Relaxed crystal structures

TcAu2Tl5 (P4/nmm), relaxed in r2SCAN:
{"group": "P4/nmm", "origin": 2, "cell": {"a": 4.183, "c": 22.969}, "sites": [["Tc", "2a", 0.75, 0.25, 0], ["Au", "2c", 0.25, 0.25, 0.0819], ["Au", "2c", 0.25, 0.25, 0.6057], ["Tl", "2b", 0.75, 0.25, 0.5], ["Tl", "2c", 0.25, 0.25, 0.2066], ["Tl", "2c", 0.25, 0.25, 0.3613], ["Tl", "2c", 0.25, 0.25, 0.7326], ["Tl", "2c", 0.25, 0.25, 0.8943]]}

TcAu2Tl5 (P321), relaxed in r2SCAN:
{"group": "P321", "cell": {"a": 4.843, "c": 92.647}, "sites": [["Tc", "1a", 0, 0, 0], ["Tc", "2d", "1/3", "2/3", 0.0008], ["Tc", "6g", 0.3338, 0.0143, 0.0225], ["Au", "2d", "2/3", "1/3", 0.0491], ["Au", "2c", 0, 0, 0.0981], ["Au", "2d", "1/3", "2/3", 0.1411], ["Au", "2d", "2/3", "1/3", 0.1851], ["Au", "2c", 0, 0, 0.2288], ["Au", "2d", "1/3", "2/3", 0.2726], ["Au", "2d", "2/3", "1/3", 0.3162], ["Au", "2c", 0, 0, 0.36], ["Au", "2d", "1/3", "2/3", 0.4029], ["Tl", "2d", "1/3", "2/3", 0.0479], ["Tl", "2c", 0, 0, 0.0656], ["Tl", "2d", "2/3", "1/3", 0.0858], ["Tl", "2d", "1/3", "2/3", 0.1088], ["Tl", "2c", 0, 0, 0.1303], ["Tl", "2d", "2/3", "1/3", 0.1525], ["Tl", "2d", "1/3", "2/3", 0.1739], ["Tl", "2c", 0, 0, 0.1961], ["Tl", "2d", "2/3", "1/3", 0.2177], ["Tl", "2d", "1/3", "2/3", 0.2399], ["Tl", "2c", 0, 0, 0.2613], ["Tl", "2d", "2/3", "1/3", 0.2837], ["Tl", "2d", "1/3", "2/3", 0.3052], ["Tl", "2c", 0, 0, 0.3272], ["Tl", "2d", "2/3", "1/3", 0.3487], ["Tl", "2d", "1/3", "2/3", 0.3708], ["Tl", "2c", 0, 0, 0.3925], ["Tl", "2d", "2/3", "1/3", 0.4156], ["Tl", "2d", "1/3", "2/3", 0.4353], ["Tl", "2c", 0, 0, 0.4518], ["Tl", "2d", "2/3", "1/3", 0.4674], ["Tl", "2d", "1/3", "2/3", 0.4835], ["Tl", "1b", 0, 0, 0.5]]}

TcAu2Tl5 (P21/m), relaxed in r2SCAN:
{"group": "P2_1/m", "cell": {"a": 4.915, "b": 4.611, "c": 91.064, "beta": 90.75}, "sites": [["Tc", "2e", 0.1698, 0.25, 0], ["Tc", "2e", 0.6645, 0.25, 0.0141], ["Tc", "2e", 0.3436, 0.75, 0.0143], ["Tc", "2e", 0.1466, 0.25, 0.0282], ["Tc", "2e", 0.8632, 0.75, 0.0281], ["Tl", "2e", 0.7001, 0.25, 0.0475], ["Tl", "2e", 0.3051, 0.75, 0.048], ["Tl", "2e", 0.1634, 0.25, 0.0746], ["Tl", "2e", 0.6696, 0.75, 0.0783], ["Tl", "2e", 0.6565, 0.25, 0.1074], ["Tl", "2e", 0.1623, 0.75, 0.1065], ["Tl", "2e", 0.6606, 0.25, 0.1457], ["Tl", "2e", 0.1604, 0.75, 0.147], ["Tl", "2e", 0.6726, 0.25, 0.1862], ["Tl", "2e", 0.1712, 0.75, 0.185], ["Tl", "2e", 0.6824, 0.25, 0.2242], ["Tl", "2e", 0.1827, 0.75, 0.2254], ["Tl", "2e", 0.6929, 0.25, 0.2647], ["Tl", "2e", 0.1924, 0.75, 0.2635], ["Tl", "2e", 0.7025, 0.25, 0.3029], ["Tl", "2e", 0.2028, 0.75, 0.304], ["Tl", "2e", 0.7123, 0.25, 0.3434], ["Tl", "2e", 0.212, 0.75, 0.3422], ["Tl", "2e", 0.7217, 0.25, 0.3815], ["Tl", "2e", 0.222, 0.75, 0.3827], ["Tl", "2e", 0.7314, 0.25, 0.422], ["Tl", "2e", 0.2312, 0.75, 0.4208], ["Tl", "2e", 0.7406, 0.25, 0.4601], ["Tl", "2e", 0.2409, 0.75, 0.4613], ["Tl", "2e", 0.7501, 0.25, 0.5006], ["Au", "2e", 0.1574, 0.25, 0.1269], ["Au", "2e", 0.6657, 0.75, 0.166], ["Au", "2e", 0.1778, 0.25, 0.2052], ["Au", "2e", 0.6875, 0.75, 0.2444], ["Au", "2e", 0.1977, 0.25, 0.2838], ["Au", "2e", 0.7073, 0.75, 0.3231], ["Au", "2e", 0.217, 0.25, 0.3625], ["Au", "2e", 0.7266, 0.75, 0.4017], ["Au", "2e", 0.236, 0.25, 0.441], ["Au", "2e", 0.7455, 0.75, 0.4803]]}

TcAu2Tl5 (P321), relaxed in r2SCAN:
{"group": "P321", "cell": {"a": 4.789, "c": 95.592}, "sites": [["Tc", "1a", 0, 0, 0], ["Tc", "2d", "1/3", "2/3", 0.0013], ["Tc", "6g", 0.336, 0.0162, 0.022], ["Au", "2c", 0, 0, 0.0925], ["Au", "2d", "1/3", "2/3", 0.1349], ["Au", "2d", "2/3", "1/3", 0.1781], ["Au", "2c", 0, 0, 0.2212], ["Au", "2d", "1/3", "2/3", 0.2642], ["Au", "2d", "2/3", "1/3", 0.3073], ["Au", "2c", 0, 0, 0.3504], ["Au", "2d", "1/3", "2/3", 0.3934], ["Au", "2d", "2/3", "1/3", 0.4357], ["Tl", "2d", "1/3", "2/3", 0.0465], ["Tl", "2c", 0, 0, 0.0599], ["Tl", "2d", "2/3", "1/3", 0.08], ["Tl", "2d", "1/3", "2/3", 0.1032], ["Tl", "2c", 0, 0, 0.124], ["Tl", "2d", "2/3", "1/3", 0.1462], ["Tl", "2d", "1/3", "2/3", 0.167], ["Tl", "2c", 0, 0, 0.1892], ["Tl", "2d", "2/3", "1/3", 0.2101], ["Tl", "2d", "1/3", "2/3", 0.2324], ["Tl", "2c", 0, 0, 0.253], ["Tl", "2d", "2/3", "1/3", 0.2754], ["Tl", "2d", "1/3", "2/3", 0.296], ["Tl", "2c", 0, 0, 0.3185], ["Tl", "2d", "2/3", "1/3", 0.3392], ["Tl", "2d", "1/3", "2/3", 0.3614], ["Tl", "2c", 0, 0, 0.3822], ["Tl", "2d", "2/3", "1/3", 0.4045], ["Tl", "2d", "1/3", "2/3", 0.4253], ["Tl", "2c", 0, 0, 0.4484], ["Tl", "2d", "2/3", "1/3", 0.4676], ["Tl", "2d", "1/3", "2/3", 0.4839], ["Tl", "1b", 0, 0, 0.5]]}

TcAu2Tl5 (P321), relaxed in r2SCAN:
{"group": "P321", "cell": {"a": 4.85, "c": 92.065}, "sites": [["Tc", "1a", 0, 0, 0], ["Tc", "2d", "1/3", "2/3", 0], ["Tc", "6g", 0.3323, -0.0004, 0.0227], ["Au", "6g", 0.6699, 0.0032, 0.0491], ["Au", "2d", "2/3", "1/3", 0.0858], ["Au", "2c", 0, 0, 0.1299], ["Au", "2d", "1/3", "2/3", 0.1738], ["Au", "2d", "2/3", "1/3", 0.2177], ["Au", "2c", 0, 0, 0.2616], ["Au", "2d", "1/3", "2/3", 0.3049], ["Tl", "2d", "1/3", "2/3", 0.076], ["Tl", "2c", 0, 0, 0.0972], ["Tl", "2d", "2/3", "1/3", 0.1188], ["Tl", "2d", "1/3", "2/3", 0.1411], ["Tl", "2c", 0, 0, 0.1626], ["Tl", "2d", "2/3", "1/3", 0.1849], ["Tl", "2d", "1/3", "2/3", 0.2067], ["Tl", "2c", 0, 0, 0.2288], ["Tl", "2d", "2/3", "1/3", 0.2504], ["Tl", "2d", "1/3", "2/3", 0.2726], ["Tl", "2c", 0, 0, 0.2944], ["Tl", "2d", "2/3", "1/3", 0.3176], ["Tl", "2d", "1/3", "2/3", 0.3375], ["Tl", "2c", 0, 0, 0.3536], ["Tl", "2d", "2/3", "1/3", 0.3697], ["Tl", "2d", "1/3", "2/3", 0.3861], ["Tl", "2c", 0, 0, 0.4026], ["Tl", "2d", "2/3", "1/3", 0.419], ["Tl", "2d", "1/3", "2/3", 0.435], ["Tl", "2c", 0, 0, 0.4508], ["Tl", "2d", "2/3", "1/3", 0.4676], ["Tl", "2d", "1/3", "2/3", 0.4839], ["Tl", "1b", 0, 0, 0.5]]}

TcAu2Tl5 (P-6), relaxed in r2SCAN:
{"group": "P-6", "cell": {"a": 4.796, "c": 96.551}, "sites": [["Tc", "1a", 0, 0, 0], ["Tc", "1c", "1/3", "2/3", 0], ["Tc", "1e", "2/3", "1/3", 0], ["Tc", "6l", 0.332, 0.0073, 0.0218], ["Tl", "2h", "1/3", "2/3", 0.0471], ["Au", "2i", "2/3", "1/3", 0.0471], ["Tl", "2g", 0, 0, 0.0643], ["Tl", "2i", "2/3", "1/3", 0.084], ["Au", "2g", 0, 0, 0.0957], ["Tl", "2h", "1/3", "2/3", 0.1073], ["Tl", "2g", 0, 0, 0.1266], ["Tl", "2h", "1/3", "2/3", 0.1456], ["Au", "2g", 0, 0, 0.1582], ["Tl", "2i", "2/3", "1/3", 0.168], ["Tl", "2g", 0, 0, 0.1891], ["Au", "2i", "2/3", "1/3", 0.1989], ["Tl", "2h", "1/3", "2/3", 0.2113], ["Tl", "2i", "2/3", "1/3", 0.2304], ["Tl", "2h", "1/3", "2/3", 0.2495], ["Au", "2i", "2/3", "1/3", 0.2619], ["Tl", "2g", 0, 0, 0.2719], ["Tl", "2i", "2/3", "1/3", 0.2929], ["Au", "2g", 0, 0, 0.3029], ["Tl", "2h", "1/3", "2/3", 0.3154], ["Tl", "2g", 0, 0, 0.3344], ["Tl", "2h", "1/3", "2/3", 0.3533], ["Au", "2g", 0, 0, 0.3658], ["Tl", "2i", "2/3", "1/3", 0.3755], ["Tl", "2g", 0, 0, 0.3967], ["Au", "2i", "2/3", "1/3", 0.4064], ["Tl", "2h", "1/3", "2/3", 0.419], ["Tl", "2i", "2/3", "1/3", 0.4379], ["Tl", "2h", "1/3", "2/3", 0.4573], ["Au", "2i", "2/3", "1/3", 0.4689], ["Tl", "2g", 0, 0, 0.4807], ["Tl", "1f", "2/3", "1/3", 0.5]]}

TcAu2Tl5 (P321), no spin, relaxed in r2SCAN:
{"group": "P321", "cell": {"a": 4.801, "c": 95.891}, "sites": [["Tc", "1a", 0, 0, 0], ["Tc", "2d", "1/3", "2/3", 0.0006], ["Tc", "6g", 0.3342, 0.0114, 0.0219], ["Au", "2d", "2/3", "1/3", 0.0477], ["Au", "2c", 0, 0, 0.0954], ["Au", "2c", 0, 0, 0.1581], ["Au", "2d", "1/3", "2/3", 0.1987], ["Au", "2d", "1/3", "2/3", 0.262], ["Au", "2d", "2/3", "1/3", 0.3026], ["Au", "2d", "2/3", "1/3", 0.3659], ["Au", "2c", 0, 0, 0.4064], ["Au", "2c", 0, 0, 0.469], ["Tl", "2d", "1/3", "2/3", 0.0469], ["Tl", "2c", 0, 0, 0.0642], ["Tl", "2d", "2/3", "1/3", 0.0843], ["Tl", "2d", "1/3", "2/3", 0.1076], ["Tl", "2c", 0, 0, 0.1265], ["Tl", "2d", "2/3", "1/3", 0.1451], ["Tl", "2d", "1/3", "2/3", 0.1677], ["Tl", "2c", 0, 0, 0.1891], ["Tl", "2d", "2/3", "1/3", 0.2115], ["Tl", "2d", "1/3", "2/3", 0.2303], ["Tl", "2c", 0, 0, 0.2491], ["Tl", "2d", "2/3", "1/3", 0.2715], ["Tl", "2d", "1/3", "2/3", 0.293], ["Tl", "2c", 0, 0, 0.3154], ["Tl", "2d", "2/3", "1/3", 0.3342], ["Tl", "2d", "1/3", "2/3", 0.353], ["Tl", "2c", 0, 0, 0.3754], ["Tl", "2d", "2/3", "1/3", 0.3969], ["Tl", "2d", "1/3", "2/3", 0.4194], ["Tl", "2c", 0, 0, 0.4381], ["Tl", "2d", "2/3", "1/3", 0.4573], ["Tl", "2d", "1/3", "2/3", 0.4809], ["Tl", "1b", 0, 0, 0.5]]}

TcAu2Tl5 (I4/mcm), relaxed in r2SCAN:
{"group": "I4/mcm", "cell": {"a": 11.371, "c": 5.969}, "sites": [["Tc", "4a", 0, 0, 0.25], ["Tl", "4b", 0, 0.5, 0.25], ["Au", "8h", 0.1569, 0.6569, 0], ["Tl", "16k", 0.0881, 0.2091, 0]]}

TcAu2Tl5 (P4/nmm), relaxed in r2SCAN:
{"group": "P4/nmm", "origin": 2, "cell": {"a": 3.688, "c": 149.825}, "sites": [["Tc", "2a", 0.75, 0.25, 0], ["Tc", "2c", 0.25, 0.25, 0.0134], ["Tc", "2c", 0.75, 0.75, 0.0135], ["Tc", "4f", 0.75, 0.25, 0.0266], ["Tl", "2c", 0.25, 0.25, 0.0424], ["Tl", "2c", 0.75, 0.75, 0.0566], ["Tl", "2c", 0.25, 0.25, 0.072], ["Tl", "2c", 0.75, 0.75, 0.0865], ["Tl", "2c", 0.25, 0.25, 0.101], ["Tl", "2c", 0.75, 0.75, 0.1169], ["Au", "2c", 0.25, 0.25, 0.1282], ["Tl", "2c", 0.75, 0.75, 0.1396], ["Tl", "2c", 0.25, 0.25, 0.156], ["Au", "2c", 0.75, 0.75, 0.1674], ["Tl", "2c", 0.25, 0.25, 0.1787], ["Tl", "2c", 0.75, 0.75, 0.1952], ["Au", "2c", 0.25, 0.25, 0.2065], ["Tl", "2c", 0.75, 0.75, 0.2179], ["Tl", "2c", 0.25, 0.25, 0.2343], ["Au", "2c", 0.75, 0.75, 0.2456], ["Tl", "2c", 0.25, 0.25, 0.257], ["Tl", "2c", 0.75, 0.75, 0.2734], ["Au", "2c", 0.25, 0.25, 0.2848], ["Tl", "2c", 0.75, 0.75, 0.2961], ["Tl", "2c", 0.25, 0.25, 0.3125], ["Au", "2c", 0.75, 0.75, 0.3239], ["Tl", "2c", 0.25, 0.25, 0.3353], ["Tl", "2c", 0.75, 0.75, 0.3517], ["Au", "2c", 0.25, 0.25, 0.363], ["Tl", "2c", 0.75, 0.75, 0.3744], ["Tl", "2c", 0.25, 0.25, 0.3908], ["Au", "2c", 0.75, 0.75, 0.4022], ["Tl", "2c", 0.25, 0.25, 0.4135], ["Tl", "2c", 0.75, 0.75, 0.4299], ["Au", "2c", 0.25, 0.25, 0.4413], ["Tl", "2c", 0.75, 0.75, 0.4526], ["Tl", "2c", 0.25, 0.25, 0.4691], ["Au", "2c", 0.75, 0.75, 0.4804], ["Tl", "2c", 0.25, 0.25, 0.4918]]}

AuTl2 (P4/nmm), no spin, relaxed in r2SCAN:
{"group": "P4/nmm", "origin": 2, "cell": {"a": 3.481, "c": 12.764}, "sites": [["Au", "2c", 0.25, 0.25, 0.0581], ["Tl", "2c", 0.75, 0.75, 0.2], ["Tl", "2c", 0.25, 0.25, 0.403]]}

TcAu2Tl5 (P3), relaxed in r2SCAN:
{"group": "P3", "cell": {"a": 4.827, "c": 93.393}, "sites": [["Tc", "1a", 0, 0, 0], ["Tc", "1b", "1/3", "2/3", 0.0006], ["Tc", "1c", "2/3", "1/3", 0.9994], ["Tc", "3d", 0.3319, 0.0103, 0.0223], ["Tc", "3d", 0.0097, 0.3316, 0.9776], ["Au", "1c", "2/3", "1/3", 0.0483], ["Au", "1b", "1/3", "2/3", 0.9518], ["Tl", "1b", "1/3", "2/3", 0.0482], ["Tl", "1a", 0, 0, 0.0668], ["Tl", "1c", "2/3", "1/3", 0.0846], ["Tl", "1b", "1/3", "2/3", 0.1014], ["Tl", "1a", 0, 0, 0.1171], ["Tl", "1c", "2/3", "1/3", 0.1331], ["Tl", "1b", "1/3", "2/3", 0.1528], ["Au", "1c", "2/3", "1/3", 0.1656], ["Tl", "1a", 0, 0, 0.1761], ["Tl", "1c", "2/3", "1/3", 0.1976], ["Au", "1a", 0, 0, 0.2085], ["Tl", "1b", "1/3", "2/3", 0.2198], ["Tl", "1a", 0, 0, 0.241], ["Au", "1b", "1/3", "2/3", 0.2522], ["Tl", "1c", "2/3", "1/3", 0.2632], ["Tl", "1b", "1/3", "2/3", 0.2845], ["Au", "1c", "2/3", "1/3", 0.2957], ["Tl", "1a", 0, 0, 0.3068], ["Tl", "1c", "2/3", "1/3", 0.3281], ["Au", "1a", 0, 0, 0.3392], ["Tl", "1b", "1/3", "2/3", 0.3505], ["Tl", "1a", 0, 0, 0.3717], ["Au", "1b", "1/3", "2/3", 0.3828], ["Tl", "1c", "2/3", "1/3", 0.3941], ["Tl", "1b", "1/3", "2/3", 0.4153], ["Au", "1c", "2/3", "1/3", 0.4265], ["Tl", "1a", 0, 0, 0.4377], ["Tl", "1c", "2/3", "1/3", 0.4589], ["Au", "1a", 0, 0, 0.4701], ["Tl", "1b", "1/3", "2/3", 0.4813], ["Tl", "1a", 0, 0, 0.5025], ["Au", "1b", "1/3", "2/3", 0.5137], ["Tl", "1c", "2/3", "1/3", 0.5248], ["Tl", "1b", "1/3", "2/3", 0.5461], ["Au", "1c", "2/3", "1/3", 0.5572], ["Tl", "1a", 0, 0, 0.5684], ["Tl", "1c", "2/3", "1/3", 0.5897], ["Au", "1a", 0, 0, 0.6009], ["Tl", "1b", "1/3", "2/3", 0.6121], ["Tl", "1a", 0, 0, 0.6333], ["Au", "1b", "1/3", "2/3", 0.6445], ["Tl", "1c", "2/3", "1/3", 0.6556], ["Tl", "1b", "1/3", "2/3", 0.6768], ["Au", "1c", "2/3", "1/3", 0.6881], ["Tl", "1a", 0, 0, 0.6992], ["Tl", "1c", "2/3", "1/3", 0.7205], ["Au", "1a", 0, 0, 0.7316], ["Tl", "1b", "1/3", "2/3", 0.7427], ["Tl", "1a", 0, 0, 0.7639], ["Au", "1b", "1/3", "2/3", 0.7752], ["Tl", "1c", "2/3", "1/3", 0.7861], ["Tl", "1b", "1/3", "2/3", 0.8076], ["Au", "1c", "2/3", "1/3", 0.818], ["Tl", "1a", 0, 0, 0.8305], ["Tl", "1c", "2/3", "1/3", 0.8504], ["Tl", "1b", "1/3", "2/3", 0.8667], ["Tl", "1a", 0, 0, 0.8828], ["Tl", "1c", "2/3", "1/3", 0.8987], ["Tl", "1b", "1/3", "2/3", 0.9157], ["Tl", "1a", 0, 0, 0.9332], ["Tl", "1c", "2/3", "1/3", 0.9517]]}

TcAu2Tl5 (P21/m), relaxed in r2SCAN:
{"group": "P2_1/m", "cell": {"a": 4.916, "b": 4.548, "c": 92.184, "beta": 93.09}, "sites": [["Tc", "2e", 0.1689, 0.25, 0], ["Tc", "2e", 0.677, 0.25, 0.014], ["Tc", "2e", 0.3496, 0.75, 0.0144], ["Tc", "2e", 0.1677, 0.25, 0.0282], ["Tc", "2e", 0.8844, 0.75, 0.028], ["Tl", "2e", 0.7126, 0.25, 0.046], ["Au", "2e", 0.3615, 0.75, 0.0452], ["Tl", "2e", 0.2232, 0.25, 0.0684], ["Tl", "2e", 0.766, 0.75, 0.0749], ["Tl", "2e", 0.1158, 0.25, 0.1109], ["Tl", "2e", 0.6124, 0.75, 0.1141], ["Tl", "2e", 0.1513, 0.25, 0.1523], ["Tl", "2e", 0.6489, 0.75, 0.1513], ["Tl", "2e", 0.1891, 0.25, 0.1903], ["Tl", "2e", 0.6902, 0.75, 0.1921], ["Tl", "2e", 0.2304, 0.25, 0.2312], ["Tl", "2e", 0.7286, 0.75, 0.2299], ["Tl", "2e", 0.2688, 0.25, 0.2691], ["Tl", "2e", 0.7703, 0.75, 0.2707], ["Tl", "2e", 0.3097, 0.25, 0.3101], ["Tl", "2e", 0.808, 0.75, 0.3085], ["Tl", "2e", 0.3483, 0.25, 0.3479], ["Tl", "2e", 0.8497, 0.75, 0.3493], ["Tl", "2e", 0.3892, 0.25, 0.3888], ["Tl", "2e", 0.8875, 0.75, 0.387], ["Tl", "2e", 0.4275, 0.25, 0.4268], ["Tl", "2e", 0.9287, 0.75, 0.428], ["Tl", "2e", 0.9575, 0.25, 0.4572], ["Tl", "2e", 0.4561, 0.75, 0.4558], ["Tl", "2e", 0.4856, 0.25, 0.4855], ["Tl", "2e", 0.9858, 0.75, 0.4858], ["Au", "2e", 0.6052, 0.25, 0.0935], ["Au", "2e", 0.1289, 0.75, 0.1321], ["Au", "2e", 0.6709, 0.25, 0.1716], ["Au", "2e", 0.209, 0.75, 0.2108], ["Au", "2e", 0.7499, 0.25, 0.2503], ["Au", "2e", 0.2891, 0.75, 0.2897], ["Au", "2e", 0.8289, 0.25, 0.3289], ["Au", "2e", 0.3688, 0.75, 0.3682], ["Au", "2e", 0.9079, 0.25, 0.4074]]}

Tc5Au9Tl26 (P21/m), no spin, relaxed in r2SCAN:
{"group": "P2_1/m", "cell": {"a": 4.899, "b": 4.545, "c": 93.016, "beta": 90.45}, "sites": [["Tc", "2e", 0.1688, 0.25, 0], ["Tc", "2e", 0.666, 0.25, 0.014], ["Tc", "2e", 0.3365, 0.75, 0.0142], ["Tc", "2e", 0.1484, 0.25, 0.028], ["Tc", "2e", 0.8571, 0.75, 0.0277], ["Tl", "2e", 0.6819, 0.25, 0.046], ["Au", "2e", 0.3231, 0.75, 0.0445], ["Tl", "2e", 0.1755, 0.25, 0.0693], ["Tl", "2e", 0.678, 0.75, 0.0728], ["Tl", "2e", 0.6774, 0.25, 0.1018], ["Tl", "2e", 0.1773, 0.75, 0.1003], ["Tl", "2e", 0.1864, 0.25, 0.1296], ["Tl", "2e", 0.6851, 0.75, 0.13], ["Tl", "2e", 0.6996, 0.25, 0.1581], ["Tl", "2e", 0.1998, 0.75, 0.1593], ["Tl", "2e", 0.2042, 0.25, 0.1881], ["Tl", "2e", 0.704, 0.75, 0.1871], ["Tl", "2e", 0.2104, 0.25, 0.2258], ["Tl", "2e", 0.7105, 0.75, 0.2276], ["Tl", "2e", 0.2165, 0.25, 0.2663], ["Tl", "2e", 0.7164, 0.75, 0.265], ["Tl", "2e", 0.222, 0.25, 0.3039], ["Tl", "2e", 0.722, 0.75, 0.3054], ["Tl", "2e", 0.2275, 0.25, 0.3444], ["Tl", "2e", 0.7273, 0.75, 0.3429], ["Tl", "2e", 0.233, 0.25, 0.382], ["Tl", "2e", 0.7331, 0.75, 0.3835], ["Tl", "2e", 0.2387, 0.25, 0.4226], ["Tl", "2e", 0.7386, 0.75, 0.4211], ["Tl", "2e", 0.2444, 0.25, 0.4602], ["Tl", "2e", 0.7446, 0.75, 0.4617], ["Tl", "2e", 0.25, 0.25, 0.5008], ["Au", "2e", 0.7076, 0.25, 0.2075], ["Au", "2e", 0.2135, 0.75, 0.2462], ["Au", "2e", 0.7193, 0.25, 0.2852], ["Au", "2e", 0.2246, 0.75, 0.3241], ["Au", "2e", 0.7303, 0.25, 0.3632], ["Au", "2e", 0.2359, 0.75, 0.4023], ["Au", "2e", 0.7416, 0.25, 0.4414], ["Au", "2e", 0.2473, 0.75, 0.4805]]}

TcAu2Tl5 (P-1), relaxed in r2SCAN:
{"group": "P-1", "cell": {"a": 4.889, "b": 4.971, "c": 85.959, "alpha": 90.73, "beta": 89.92, "gamma": 89.97}, "sites": [["Tc", "2i", 0.0871, 0.25, 0], ["Tc", "2i", 0.4153, 0.8915, 0.0133], ["Tc", "2i", 0.5839, 0.3907, 0.0132], ["Tc", "2i", 0.8903, 0.0559, 0.0262], ["Tc", "2i", 0.109, 0.5555, 0.0262], ["Au", "2i", 0.3618, 0.1441, 0.0424], ["Au", "2i", 0.6373, 0.6438, 0.0423], ["Tl", "2i", 0.8185, 0.1623, 0.0633], ["Tl", "2i", 0.2174, 0.6626, 0.0651], ["Tl", "2i", 0.2501, 0.1677, 0.0943], ["Tl", "2i", 0.7374, 0.667, 0.0929], ["Tl", "2i", 0.7502, 0.1738, 0.1226], ["Tl", "2i", 0.2403, 0.6738, 0.1228], ["Tl", "2i", 0.2536, 0.1799, 0.1504], ["Tl", "2i", 0.7491, 0.6796, 0.1522], ["Tl", "2i", 0.7559, 0.1826, 0.18], ["Tl", "2i", 0.2508, 0.681, 0.1803], ["Tl", "2i", 0.7579, 0.1868, 0.2204], ["Tl", "2i", 0.2575, 0.6871, 0.2201], ["Tl", "2i", 0.7565, 0.1957, 0.2602], ["Tl", "2i", 0.2565, 0.696, 0.2604], ["Tl", "2i", 0.7557, 0.2051, 0.3003], ["Tl", "2i", 0.2559, 0.7049, 0.3], ["Tl", "2i", 0.7548, 0.2141, 0.3399], ["Tl", "2i", 0.2546, 0.7141, 0.3402], ["Tl", "2i", 0.7537, 0.2232, 0.3802], ["Tl", "2i", 0.2535, 0.723, 0.3799], ["Tl", "2i", 0.7522, 0.2321, 0.4199], ["Tl", "2i", 0.2522, 0.7322, 0.4202], ["Tl", "2i", 0.751, 0.2412, 0.4602], ["Tl", "2i", 0.251, 0.7411, 0.4599], ["Tl", "2i", 0.7501, 0.25, 0.4999], ["Au", "2i", 0.2581, 0.1837, 0.2005], ["Au", "2i", 0.7569, 0.6913, 0.2404], ["Au", "2i", 0.2562, 0.2005, 0.2803], ["Au", "2i", 0.7552, 0.7096, 0.32], ["Au", "2i", 0.2542, 0.2185, 0.36], ["Au", "2i", 0.7529, 0.7276, 0.4001], ["Au", "2i", 0.2516, 0.2367, 0.4401], ["Au", "2i", 0.7504, 0.7456, 0.48]]}

TcAu2Tl5 (C2/m), relaxed in r2SCAN:
{"group": "C2/m", "cell": {"a": 12.057, "b": 3.958, "c": 50.719, "beta": 95.44}, "sites": [["Tc", "4i", 0.0778, 0, 0.4844], ["Tc", "4i", 0.2562, 0, 0.5157], ["Tc", "4i", 0.4095, 0, 0.4842], ["Au", "4i", 0.0405, 0, 0.3999], ["Au", "4i", 0.0591, 0, 0.7801], ["Au", "4i", 0.1061, 0, 0.5581], ["Au", "4i", 0.2279, 0, 0.4422], ["Au", "4i", 0.4414, 0, 0.558], ["Au", "4i", 0.4851, 0, 0.3096], ["Tl", "4i", 0.0169, 0, 0.1638], ["Tl", "4i", 0.0756, 0, 0.0842], ["Tl", "4i", 0.0828, 0, 0.2737], ["Tl", "4i", 0.1209, 0, 0.3443], ["Tl", "4i", 0.1609, 0, 0.0151], ["Tl", "4i", 0.203, 0, 0.6897], ["Tl", "4i", 0.2203, 0, 0.9352], ["Tl", "4i", 0.2666, 0, 0.6055], ["Tl", "4i", 0.3047, 0, 0.8656], ["Tl", "4i", 0.3068, 0, 0.1847], ["Tl", "4i", 0.343, 0, 0.2549], ["Tl", "4i", 0.3702, 0, 0.7814], ["Tl", "4i", 0.3978, 0, 0.1147], ["Tl", "4i", 0.4115, 0, 0.3667], ["Tl", "4i", 0.4569, 0, 0.0344]]}
